Relaxed structures from a DFT study of an adlayer of dmap on Ni/Si-terminated NiSi(010) (axes b < a < c)

They can include metastable forms and reference structures, such as a clean host or a free molecule. Learned potentials proposed many of the starting structures, and made any amorphous part.

A slab (C10H24N2Ni40O2Si40), relaxed in rev-vdW-DF2 with the first 32 atoms held:
118
Lattice="11.2008 0 0 -5.6004 10.3126 0 0 0 27.5" pbc="T T F"
Ni 1.742 0.04 6
Ni 7.342 0.04 6
Si -0.473 0.931 6
Si 5.128 0.931 6
Ni 1.058 2.618 6
Ni 6.659 2.618 6
Si 3.273 3.509 6
Si 8.873 3.509 6
Ni 1.742 5.196 6
Ni 7.343 5.196 6
Si -0.473 6.087 6
Si 5.128 6.087 6
Ni 1.058 7.774 6
Ni 6.659 7.774 6
Si -2.328 8.666 6
Si 3.273 8.666 6
Si 2.328 1.647 7.682
Si 7.928 1.647 7.682
Ni -1.058 2.538 7.682
Ni 4.542 2.538 7.682
Si 0.473 4.225 7.682
Si 6.073 4.225 7.682
Ni -1.742 5.117 7.682
Ni 3.858 5.117 7.682
Si -3.273 6.803 7.682
Si 2.328 6.803 7.682
Ni -1.058 7.695 7.682
Ni 4.542 7.695 7.682
Si 0.473 9.382 7.682
Si 6.073 9.382 7.682
Ni -1.742 10.273 7.682
Ni 3.858 10.273 7.682
Ni 1.745 0.036 9.325
Si 5.171 0.925 9.308
Ni 1.026 2.626 9.338
Si 3.231 3.525 9.315
Ni 7.371 0.04 9.354
Si -0.484 0.925 9.36
Ni 6.676 2.637 9.369
Si 8.877 3.537 9.356
Ni 1.723 5.211 9.384
Ni 7.352 5.215 9.394
Si -0.495 6.097 9.385
Si 5.128 6.13 9.35
Ni 1.062 7.782 9.394
Ni 6.663 7.791 9.376
Si -2.312 8.655 9.355
Si 3.308 8.674 9.382
Ni 4.52 2.512 10.907
Si 2.355 1.638 10.961
Si 7.952 1.631 11.036
Ni -1.095 2.545 11.043
Si 0.43 4.199 11.028
Si 5.987 4.235 10.989
Ni 3.877 5.129 10.995
Si -3.208 6.819 11.021
Si 2.394 6.826 11.009
Si 0.425 9.414 11
Si 6.087 9.394 11.028
Ni -1.731 10.273 10.954
Ni -1.051 7.691 11.102
Ni 3.889 10.277 11.096
Ni -1.714 5.112 11.152
Ni 4.525 7.726 11.153
Ni 6.579 2.644 12.447
Ni 1.791 0.105 12.538
Ni 7.268 0.086 12.54
Ni 1.125 2.654 12.525
Ni 1.778 5.22 12.453
Ni 7.276 5.247 12.469
Ni 1.108 7.846 12.51
Ni 6.694 7.806 12.518
Si -0.315 0.971 12.581
Si 3.231 3.45 12.566
Si 5.109 0.924 12.684
Si 8.71 3.494 12.674
Si -0.315 6.077 12.696
Si 5.168 6.099 12.699
Si -2.401 8.696 12.664
Si 3.204 8.725 12.759
O 4.248 5.837 14.106
O 9.386 3.257 14.218
H -2.826 5.854 14.559
H 5.933 8.577 14.66
N -0.736 5.925 14.854
H 0.343 7.748 14.901
H 5.375 10.235 14.947
H 8.727 0.477 14.959
H 0.278 4.061 15.018
N 3.829 8.791 14.955
H 6.812 3.955 15.051
H 1.311 5.499 15.068
H -1.418 7.925 15.069
C 5.223 9.189 15.242
C -2.088 5.446 15.28
H 1.881 9.561 15.31
C 8.959 3.93 15.398
C 0.353 5.084 15.407
C 4.467 6.346 15.41
H 2.507 7.215 15.359
C -0.558 7.308 15.362
H 5.522 6.665 15.525
C 2.928 9.844 15.485
C 3.519 7.519 15.664
C 7.528 3.583 15.802
H 7.409 2.493 15.867
H -1.567 3.568 16.196
H 4.772 4.345 16.159
H -2.311 5.884 16.271
H 5.431 9.078 16.324
H 3.119 4.946 16.387
C 4.18 5.232 16.416
H 0.309 5.09 16.512
H -0.458 7.289 16.463
H 3.105 9.976 16.569
H 7.287 4.024 16.783
H 3.509 7.741 16.75
H 4.435 5.547 17.44

A slab (C15H36N3Ni40O3Si40), relaxed in rev-vdW-DF2 with the first 32 atoms held:
137
Lattice="11.2008 0 0 -5.6004 10.3126 0 0 0 27.5" pbc="T T F"
Ni 1.742 0.04 6
Ni 7.342 0.04 6
Si -0.473 0.931 6
Si 5.128 0.931 6
Ni 1.058 2.618 6
Ni 6.659 2.618 6
Si 3.273 3.509 6
Si 8.873 3.509 6
Ni 1.742 5.196 6
Ni 7.343 5.196 6
Si -0.473 6.087 6
Si 5.128 6.087 6
Ni 1.058 7.774 6
Ni 6.659 7.774 6
Si -2.328 8.666 6
Si 3.273 8.666 6
Si 2.328 1.647 7.682
Si 7.928 1.647 7.682
Ni -1.058 2.538 7.682
Ni 4.542 2.538 7.682
Si 0.473 4.225 7.682
Si 6.073 4.225 7.682
Ni -1.742 5.117 7.682
Ni 3.858 5.117 7.682
Si -3.273 6.803 7.682
Si 2.328 6.803 7.682
Ni -1.058 7.695 7.682
Ni 4.542 7.695 7.682
Si 0.473 9.382 7.682
Si 6.073 9.382 7.682
Ni -1.742 10.273 7.682
Ni 3.858 10.273 7.682
Ni 1.752 0.043 9.335
Si -0.469 0.941 9.341
Si 5.136 0.948 9.34
Ni 1.049 2.629 9.337
Si 8.881 3.547 9.35
Si 5.122 6.114 9.348
Ni 7.348 0.049 9.384
Ni 6.658 2.637 9.382
Si 3.272 3.498 9.354
Ni 1.741 5.194 9.364
Ni 7.343 5.207 9.384
Si -0.486 6.092 9.374
Ni 1.051 7.782 9.387
Ni 6.658 7.784 9.368
Si -2.306 8.673 9.359
Si 3.283 8.67 9.365
Si 2.343 1.647 10.997
Si 8 1.677 10.997
Ni -1.074 2.571 11.031
Si 0.452 4.219 11.015
Si 5.976 4.224 10.993
Ni 3.863 5.107 11.009
Si -3.213 6.792 10.989
Si 2.391 6.806 10.981
Si 0.408 9.407 11.011
Si 6.034 9.391 10.984
Ni -1.723 10.287 11.02
Ni 3.887 10.278 11.028
Ni 4.509 2.497 11.072
Ni -1.698 5.121 11.141
Ni -1.049 7.689 11.092
Ni 4.515 7.697 11.113
Ni 7.36 0.09 12.432
Ni 7.275 5.236 12.449
Ni 1.712 0.081 12.484
Ni 1.076 2.666 12.534
Ni 6.662 2.662 12.453
Ni 1.754 5.253 12.474
Ni 6.638 7.773 12.455
Ni 1.149 7.855 12.486
Si -2.502 8.668 12.545
Si -0.366 0.969 12.563
Si 3.164 3.494 12.626
Si 5.236 0.916 12.729
Si 8.77 3.531 12.694
Si -0.324 6.125 12.682
Si 5.152 6.07 12.7
Si 3.253 8.721 12.727
O 4.274 5.815 14.137
O 4.628 0.425 14.225
O -1.76 3.398 14.258
H -2.848 5.998 14.47
H 5.97 8.649 14.637
N -0.763 6.125 14.79
H 0.287 7.969 14.763
H 8.733 0.507 14.895
H -1.479 8.125 14.879
N 3.858 8.828 14.909
H 2.2 0.719 14.988
H 6.841 4.033 15.02
H 5.38 10.293 14.95
H 0.269 4.299 15.06
H 1.284 5.75 15.088
H 4.233 2.23 15.175
C -2.11 5.635 15.215
C -0.619 7.536 15.225
C 5.243 9.238 15.222
H 1.897 9.573 15.224
H 2.544 7.248 15.316
C 4.283 1.145 15.403
C -2.219 4.123 15.396
C 0.323 5.333 15.414
C 4.509 6.391 15.411
C 2.936 9.871 15.419
H 5.562 6.727 15.489
C 3.55 7.563 15.63
H 2.087 3.106 15.781
C 7.563 3.756 15.807
C 2.896 0.664 15.855
H 7.504 2.672 15.96
H 6.317 1.174 16.138
H -2.621 9.911 16.133
H 0.594 2.222 16.195
H -1.545 3.819 16.219
H 4.819 4.423 16.25
H -2.355 6.107 16.187
H -0.547 7.575 16.328
H 5.431 9.107 16.305
C 5.32 0.885 16.487
H 3.182 5.062 16.506
C 4.248 5.331 16.48
H 0.239 5.384 16.515
H 3.089 10.005 16.507
C 1.586 2.55 16.588
H 7.286 4.257 16.749
H 3.524 7.803 16.712
H -0.26 10.124 16.736
N 2.417 1.435 17.002
H 5.073 1.453 17.397
H 1.416 3.231 17.438
H 4.543 5.693 17.477
H 0.809 0.21 17.736
C 1.786 0.65 18.045
H -3.15 10.144 18.355
H 1.597 1.288 18.922

A slab (C15H36N3Ni40O3Si40), relaxed in rev-vdW-DF2 with the first 32 atoms held:
137
Lattice="11.2008 0 0 -5.6004 10.3126 0 0 0 27.5" pbc="T T F"
Ni 1.742 0.04 6
Ni 7.342 0.04 6
Si -0.473 0.931 6
Si 5.128 0.931 6
Ni 1.058 2.618 6
Ni 6.659 2.618 6
Si 3.273 3.509 6
Si 8.873 3.509 6
Ni 1.742 5.196 6
Ni 7.343 5.196 6
Si -0.473 6.087 6
Si 5.128 6.087 6
Ni 1.058 7.774 6
Ni 6.659 7.774 6
Si -2.328 8.666 6
Si 3.273 8.666 6
Si 2.328 1.647 7.682
Si 7.928 1.647 7.682
Ni -1.058 2.538 7.682
Ni 4.542 2.538 7.682
Si 0.473 4.225 7.682
Si 6.073 4.225 7.682
Ni -1.742 5.117 7.682
Ni 3.858 5.117 7.682
Si -3.273 6.803 7.682
Si 2.328 6.803 7.682
Ni -1.058 7.695 7.682
Ni 4.542 7.695 7.682
Si 0.473 9.382 7.682
Si 6.073 9.382 7.682
Ni -1.742 10.273 7.682
Ni 3.858 10.273 7.682
Ni 1.753 0.043 9.334
Si -0.469 0.94 9.341
Si 5.136 0.948 9.34
Ni 1.049 2.628 9.337
Si 5.122 6.114 9.348
Ni 7.348 0.048 9.384
Ni 6.659 2.636 9.382
Si 3.272 3.497 9.355
Si 8.881 3.546 9.35
Ni 1.741 5.194 9.364
Ni 7.343 5.206 9.384
Si -0.487 6.092 9.374
Ni 1.051 7.782 9.387
Ni 6.658 7.784 9.368
Si -2.305 8.673 9.36
Si 3.283 8.669 9.366
Si 2.342 1.645 10.998
Si 8 1.675 10.997
Ni -1.074 2.57 11.032
Si 0.452 4.218 11.015
Si 5.975 4.223 10.992
Ni 3.863 5.107 11.008
Si -3.212 6.792 10.989
Si 2.392 6.805 10.981
Si 0.408 9.406 11.011
Si 6.035 9.391 10.985
Ni -1.723 10.286 11.021
Ni 3.887 10.277 11.029
Ni 4.509 2.495 11.073
Ni -1.699 5.12 11.141
Ni -1.049 7.688 11.093
Ni 4.515 7.696 11.114
Ni 7.362 0.088 12.433
Ni 7.275 5.236 12.447
Ni 1.712 0.08 12.486
Ni 1.076 2.664 12.534
Ni 6.661 2.661 12.452
Ni 1.755 5.252 12.474
Ni 6.639 7.772 12.455
Ni 1.149 7.854 12.487
Si -2.502 8.667 12.548
Si -0.366 0.968 12.566
Si 3.164 3.492 12.626
Si 5.237 0.914 12.73
Si 8.769 3.529 12.693
Si -0.324 6.123 12.682
Si 5.153 6.069 12.7
Si 3.253 8.719 12.727
O 4.274 5.808 14.136
O 4.638 0.422 14.229
O -1.768 3.396 14.26
H -2.846 6.002 14.469
H 5.971 8.621 14.634
N -0.76 6.117 14.791
H 0.302 7.955 14.767
H 8.753 0.503 14.899
H -1.464 8.122 14.881
N 3.862 8.818 14.909
H 5.396 10.27 14.945
H 2.205 0.712 14.985
H 6.832 4.054 15.012
H 0.258 4.284 15.06
H 1.285 5.727 15.086
H 4.233 2.225 15.18
C -2.11 5.635 15.215
C -0.607 7.527 15.228
C 5.25 9.217 15.22
H 1.907 9.578 15.227
H 2.539 7.244 15.312
C 4.286 1.139 15.407
C -2.228 4.124 15.395
C 0.321 5.317 15.413
C 4.501 6.379 15.414
C 2.948 9.868 15.422
H 5.555 6.708 15.502
C 3.546 7.554 15.629
H 2.054 3.083 15.786
C 7.549 3.765 15.8
C 2.9 0.653 15.854
H 7.481 2.681 15.945
H 6.319 1.169 16.148
H -2.616 9.899 16.124
H 0.576 2.181 16.211
H -1.56 3.816 16.222
H -2.353 6.108 16.186
H 4.801 4.408 16.251
H -0.535 7.564 16.33
H 5.439 9.086 16.302
C 5.32 0.881 16.494
H 3.16 5.045 16.486
C 4.226 5.315 16.476
H 0.238 5.369 16.515
H 3.104 9.999 16.509
C 1.566 2.521 16.596
H 7.274 4.262 16.745
H 3.517 7.794 16.711
H -0.26 10.119 16.743
N 2.415 1.417 17.004
H 5.071 1.448 17.403
H 1.393 3.199 17.448
H 4.507 5.673 17.478
H 0.835 0.164 17.751
C 1.805 0.623 18.052
H -3.114 10.129 18.359
H 1.611 1.258 18.93

A slab (C15H36N3Ni40O3Si40), relaxed in rev-vdW-DF2 with the first 32 atoms held:
137
Lattice="11.2008 0 0 -5.6004 10.3126 0 0 0 27.5" pbc="T T F"
Ni 1.742 0.04 6
Ni 7.342 0.04 6
Si -0.473 0.931 6
Si 5.128 0.931 6
Ni 1.058 2.618 6
Ni 6.659 2.618 6
Si 3.273 3.509 6
Si 8.873 3.509 6
Ni 1.742 5.196 6
Ni 7.343 5.196 6
Si -0.473 6.087 6
Si 5.128 6.087 6
Ni 1.058 7.774 6
Ni 6.659 7.774 6
Si -2.328 8.666 6
Si 3.273 8.666 6
Si 2.328 1.647 7.682
Si 7.928 1.647 7.682
Ni -1.058 2.538 7.682
Ni 4.542 2.538 7.682
Si 0.473 4.225 7.682
Si 6.073 4.225 7.682
Ni -1.742 5.117 7.682
Ni 3.858 5.117 7.682
Si -3.273 6.803 7.682
Si 2.328 6.803 7.682
Ni -1.058 7.695 7.682
Ni 4.542 7.695 7.682
Si 0.473 9.382 7.682
Si 6.073 9.382 7.682
Ni -1.742 10.273 7.682
Ni 3.858 10.273 7.682
Ni 1.751 0.042 9.336
Si -0.476 0.939 9.347
Si 5.14 0.943 9.337
Ni 1.046 2.627 9.336
Si 3.267 3.501 9.348
Si 8.88 3.544 9.35
Si 5.125 6.117 9.345
Ni 7.35 0.05 9.386
Ni 6.661 2.636 9.382
Ni 1.739 5.196 9.364
Ni 7.346 5.207 9.384
Si -0.487 6.091 9.374
Ni 1.052 7.783 9.387
Ni 6.66 7.785 9.368
Si -2.304 8.671 9.361
Si 3.285 8.675 9.367
Si 2.351 1.65 10.991
Si 7.99 1.673 11.011
Ni 4.513 2.5 11.048
Ni -1.078 2.57 11.032
Si 0.452 4.214 11.014
Si 5.979 4.227 10.99
Ni 3.866 5.114 10.999
Si -3.206 6.791 10.988
Si 2.391 6.811 10.982
Si 0.407 9.406 11.013
Si 6.034 9.389 10.985
Ni -1.72 10.283 11.017
Ni -1.696 5.115 11.146
Ni -1.043 7.681 11.093
Ni 4.513 7.703 11.115
Ni 3.879 10.282 11.051
Ni 7.279 5.236 12.449
Ni 1.727 0.075 12.468
Ni 7.324 0.099 12.46
Ni 1.094 2.669 12.533
Ni 6.643 2.662 12.46
Ni 1.767 5.247 12.463
Ni 6.647 7.773 12.452
Ni 1.143 7.853 12.492
Si -0.343 0.977 12.552
Si 3.184 3.495 12.618
Si -2.487 8.657 12.561
Si 5.191 0.937 12.739
Si 8.758 3.523 12.695
Si -0.311 6.106 12.686
Si 5.158 6.074 12.687
Si 3.24 8.732 12.722
O 4.287 5.826 14.129
O 4.424 0.519 14.188
O -1.766 3.351 14.252
H -2.8 5.96 14.518
H 5.976 8.676 14.573
N -0.711 6.049 14.815
H 0.359 7.881 14.798
H 10.991 0.002 14.919
H 8.739 0.529 14.859
H -1.406 8.055 14.93
N 3.866 8.85 14.868
H 6.864 4.004 15.05
H 0.316 4.202 15.064
H 1.339 5.647 15.078
C 5.254 9.255 15.173
H 1.914 9.587 15.207
H 2.114 1.214 15.318
H 4.301 2.286 15.256
C -2.059 5.575 15.25
H 2.56 7.262 15.285
C -0.548 7.454 15.265
C 4.279 1.191 15.437
C -2.194 4.063 15.409
C 0.378 5.238 15.417
C 4.535 6.429 15.386
H 5.585 6.778 15.443
C 2.952 9.893 15.388
C 3.563 7.589 15.598
C 7.585 3.718 15.835
H 6.366 1.006 15.904
H -2.764 9.986 15.856
C 2.9 0.769 15.975
H 7.506 2.637 15.999
H -1.514 3.733 16.217
H -2.285 6.036 16.231
H 4.902 4.495 16.256
H 5.447 9.106 16.251
C 5.403 0.795 16.382
H -0.466 7.483 16.367
H 3.24 5.087 16.483
H 0.313 5.285 16.52
C 4.298 5.386 16.471
H 3.12 10.03 16.473
H -0.254 10.031 16.608
H 3.534 7.839 16.678
H 7.326 4.232 16.775
H 1.799 3.001 17.053
H 5.341 1.342 17.334
H 3.566 2.992 17.335
H 0.567 0.781 17.44
N 2.69 1.084 17.388
H 4.57 5.77 17.466
C 2.624 2.514 17.626
H -4.013 9.651 17.756
C 1.511 0.424 17.916
H 2.459 2.705 18.697
H 1.435 0.612 18.998

A slab (C20H48N4Ni40O4Si40), relaxed in rev-vdW-DF2 with the first 32 atoms held:
156
Lattice="11.2008 0 0 -5.6004 10.3126 0 0 0 27.5" pbc="T T F"
Ni 1.742 0.04 6
Ni 7.342 0.04 6
Si -0.473 0.931 6
Si 5.128 0.931 6
Ni 1.058 2.618 6
Ni 6.659 2.618 6
Si 3.273 3.509 6
Si 8.873 3.509 6
Ni 1.742 5.196 6
Ni 7.343 5.196 6
Si -0.473 6.087 6
Si 5.128 6.087 6
Ni 1.058 7.774 6
Ni 6.659 7.774 6
Si -2.328 8.666 6
Si 3.273 8.666 6
Si 2.328 1.647 7.682
Si 7.928 1.647 7.682
Ni -1.058 2.538 7.682
Ni 4.542 2.538 7.682
Si 0.473 4.225 7.682
Si 6.073 4.225 7.682
Ni -1.742 5.117 7.682
Ni 3.858 5.117 7.682
Si -3.273 6.803 7.682
Si 2.328 6.803 7.682
Ni -1.058 7.695 7.682
Ni 4.542 7.695 7.682
Si 0.473 9.382 7.682
Si 6.073 9.382 7.682
Ni -1.742 10.273 7.682
Ni 3.858 10.273 7.682
Si -0.46 0.964 9.332
Si 5.135 0.966 9.338
Si -2.333 8.683 9.338
Si 3.264 8.68 9.336
Ni 1.747 0.06 9.377
Ni 7.344 0.059 9.376
Ni 1.061 2.64 9.374
Ni 6.659 2.64 9.374
Si 3.308 3.523 9.37
Si 8.903 3.524 9.364
Ni 1.747 5.181 9.371
Ni 7.345 5.182 9.371
Si -0.488 6.074 9.363
Si 5.109 6.072 9.366
Ni 1.044 7.776 9.377
Ni 6.645 7.776 9.376
Ni 3.889 0.015 11.018
Ni 9.485 0.01 11.002
Si 2.384 1.701 10.999
Si 7.984 1.699 10.995
Si 0.409 4.216 11.009
Si 6.007 4.215 11.011
Si -3.228 6.752 10.964
Si 2.373 6.751 10.966
Ni -1.068 7.676 11.012
Ni 4.531 7.674 11.01
Si 0.394 9.41 10.994
Si 5.993 9.408 10.991
Ni -1.082 2.527 11.101
Ni 4.516 2.527 11.122
Ni -1.726 5.099 11.132
Ni 3.873 5.095 11.142
Ni 1.727 0.126 12.412
Ni 7.333 0.124 12.413
Ni 1.04 7.777 12.404
Ni 6.638 7.776 12.402
Si -2.531 8.697 12.375
Si 3.075 8.695 12.382
Ni 1.088 2.678 12.498
Ni 6.693 2.677 12.499
Ni 1.678 5.237 12.509
Ni 7.279 5.238 12.505
Si -0.386 0.913 12.72
Si 5.227 0.916 12.747
Si 3.206 3.527 12.739
Si 8.81 3.527 12.713
Si -0.434 6.12 12.725
Si 5.165 6.122 12.732
O -1.546 3.442 14.194
O 4.041 3.445 14.226
O 4.7 0.484 14.312
O 10.29 0.484 14.287
H 2.486 5.637 14.603
H 8.083 5.63 14.576
H 7.423 0.143 14.724
H 1.882 0.213 14.699
H -2.552 7.876 14.741
H -0.836 8.374 14.739
H 3.047 7.889 14.777
H 4.761 8.386 14.755
N -1.17 6.285 14.916
N 4.429 6.298 14.946
H 1.474 3.449 15.117
H 7.077 3.444 15.063
C -1.563 7.679 15.179
C 4.04 7.694 15.207
C -2.313 5.445 15.323
C -0.095 0.789 15.437
H 0.181 1.856 15.392
C -2.06 3.953 15.412
C 3.538 3.963 15.449
C 3.287 5.456 15.353
H -4.652 9.189 15.412
C 5.478 0.749 15.502
H 5.754 1.818 15.493
H 0.409 5.006 15.47
H 6.008 5.015 15.492
H 0.792 6.746 15.47
H 6.397 6.754 15.481
H 0.93 9.148 15.538
C -4.427 10.262 15.507
C 1.148 10.226 15.571
C 0.028 5.998 15.718
C 5.632 6.01 15.738
H 8.012 2.171 15.843
C 7.855 3.253 15.822
H 2.413 2.183 15.905
C 2.255 3.264 15.873
H -1.282 3.752 16.175
H 4.321 3.763 16.207
H -2.673 5.802 16.311
H 2.924 5.816 16.34
H -1.622 7.835 16.273
H 3.992 7.86 16.301
H 1.677 0.13 16.468
H 7.297 0.125 16.5
H -1.584 9.856 16.535
H 9.374 1.261 16.616
C 4.533 0.497 16.702
C 10.242 0.597 16.693
H 3.76 1.276 16.673
H 4.242 9.88 16.714
H 7.505 3.588 16.811
H -0.209 6.058 16.799
H 5.405 6.076 16.822
H 1.906 3.598 16.864
N -0.222 0.895 17.93
N 5.071 0.478 18.055
H 6.811 1.748 18.133
H 5.216 2.562 18.142
H -4.983 9.283 18.078
H -1.034 2.817 18.175
H -0.546 8.705 18.223
H 1.109 9.381 18.228
C 5.76 1.67 18.493
C 0.059 9.564 18.549
C 5.686 10.015 18.702
C -0.875 1.896 18.755
H 9.337 1.561 19.149
H 4.77 9.52 19.106
H 5.791 1.698 19.595
H -0.234 2.143 19.615
H -4.864 10.275 19.55
H 0.056 9.581 19.653

A slab (C20H48N4Ni40O4Si40), relaxed in rev-vdW-DF2 with the first 32 atoms held:
156
Lattice="11.2008 0 0 -5.6004 10.3126 0 0 0 27.5" pbc="T T F"
Ni 1.742 0.04 6
Ni 7.342 0.04 6
Si -0.473 0.931 6
Si 5.128 0.931 6
Ni 1.058 2.618 6
Ni 6.659 2.618 6
Si 3.273 3.509 6
Si 8.873 3.509 6
Ni 1.742 5.196 6
Ni 7.343 5.196 6
Si -0.473 6.087 6
Si 5.128 6.087 6
Ni 1.058 7.774 6
Ni 6.659 7.774 6
Si -2.328 8.666 6
Si 3.273 8.666 6
Si 2.328 1.647 7.682
Si 7.928 1.647 7.682
Ni -1.058 2.538 7.682
Ni 4.542 2.538 7.682
Si 0.473 4.225 7.682
Si 6.073 4.225 7.682
Ni -1.742 5.117 7.682
Ni 3.858 5.117 7.682
Si -3.273 6.803 7.682
Si 2.328 6.803 7.682
Ni -1.058 7.695 7.682
Ni 4.542 7.695 7.682
Si 0.473 9.382 7.682
Si 6.073 9.382 7.682
Ni -1.742 10.273 7.682
Ni 3.858 10.273 7.682
Si -0.463 0.963 9.336
Si 5.139 0.964 9.335
Si -2.335 8.682 9.337
Si 3.267 8.681 9.339
Ni 1.745 0.059 9.378
Ni 7.346 0.059 9.377
Ni 1.06 2.639 9.373
Ni 6.66 2.639 9.375
Si 3.305 3.524 9.366
Si 8.904 3.523 9.366
Ni 1.746 5.182 9.371
Ni 7.346 5.181 9.372
Si -0.489 6.074 9.364
Si 5.11 6.075 9.365
Ni 1.045 7.777 9.375
Ni 6.645 7.777 9.378
Ni 3.889 0.013 11.011
Ni 9.487 0.01 11.014
Si 2.385 1.699 10.995
Si 7.984 1.697 10.998
Si 0.405 4.215 11.006
Si 6.008 4.216 11.011
Si -3.227 6.752 10.965
Si 2.372 6.756 10.966
Ni -1.067 7.676 11.01
Ni 4.53 7.677 11.017
Si 0.396 9.409 10.994
Si 5.994 9.409 10.995
Ni -1.083 2.525 11.106
Ni 4.52 2.526 11.107
Ni -1.727 5.097 11.134
Ni 3.873 5.099 11.134
Ni 1.732 0.126 12.413
Ni 7.328 0.125 12.418
Ni 1.038 7.778 12.409
Ni 6.64 7.774 12.403
Si -2.528 8.697 12.376
Si 3.072 8.696 12.393
Ni 1.089 2.677 12.493
Ni 6.692 2.678 12.5
Ni 1.677 5.237 12.501
Ni 7.281 5.235 12.506
Si -0.376 0.917 12.734
Si 5.219 0.918 12.737
Si 3.206 3.525 12.713
Si 8.812 3.525 12.723
Si -0.435 6.12 12.725
Si 5.167 6.117 12.727
O -1.529 3.433 14.196
O 4.034 3.435 14.203
O 4.677 0.5 14.302
O 10.285 0.489 14.294
H 2.478 5.646 14.56
H 8.097 5.596 14.6
H -2.584 7.847 14.741
H 4.804 8.343 14.718
H 1.853 0.186 14.773
H 7.476 0.265 14.796
H 3.082 7.885 14.809
H -0.878 8.382 14.752
N -1.169 6.286 14.927
N 4.438 6.264 14.912
H 1.448 3.424 15.05
H 7.115 3.412 15.118
C -1.593 7.672 15.186
C 4.088 7.666 15.197
C -2.293 5.425 15.342
C 3.273 5.449 15.313
C -2.02 3.936 15.427
C 3.509 3.955 15.414
H 5.996 4.942 15.423
H -4.697 9.119 15.372
H 0.918 9.206 15.399
C -0.136 0.717 15.489
C 5.46 0.786 15.48
H 0.144 1.785 15.505
H 5.712 1.861 15.467
H 0.435 5.041 15.482
H 6.408 6.675 15.476
H 0.788 6.788 15.463
C -4.473 10.181 15.545
C 1.137 10.274 15.56
C 5.633 5.933 15.703
C 0.038 6.029 15.723
C 2.221 3.257 15.82
H 8.071 2.148 15.893
H 2.392 2.178 15.873
C 7.908 3.228 15.862
H -1.228 3.738 16.177
H 4.274 3.756 16.187
H -2.653 5.776 16.333
H 2.915 5.817 16.297
H -1.666 7.825 16.28
H 4.097 7.821 16.293
H 3.929 9.849 16.406
H -3.999 10.263 16.533
H 7.181 0.081 16.56
H 3.621 1.054 16.603
C 10.115 0.425 16.667
C 4.566 0.486 16.693
H -1.305 9.736 16.651
H 9.392 1.26 16.76
H 1.86 3.616 16.799
H 5.399 5.968 16.785
H -0.192 6.095 16.805
H 7.583 3.572 16.857
H 5.7 2.725 17.557
H 0.959 1.744 17.803
N 10.757 0.182 17.959
N 5.208 0.728 17.987
C 5.214 2.136 18.345
C 0.176 1.388 18.484
H 4.184 2.541 18.497
H 3.752 9.034 18.524
H -0.563 2.215 18.624
H -0.948 9.182 18.796
C 4.181 9.973 18.906
C -1.016 10.253 19.039
H 8.939 0.369 19.089
H 3.508 0.194 19.189
H 5.78 2.283 19.278
H 0.64 1.175 19.459
H 4.672 9.766 19.868
H 5.108 0.112 19.991
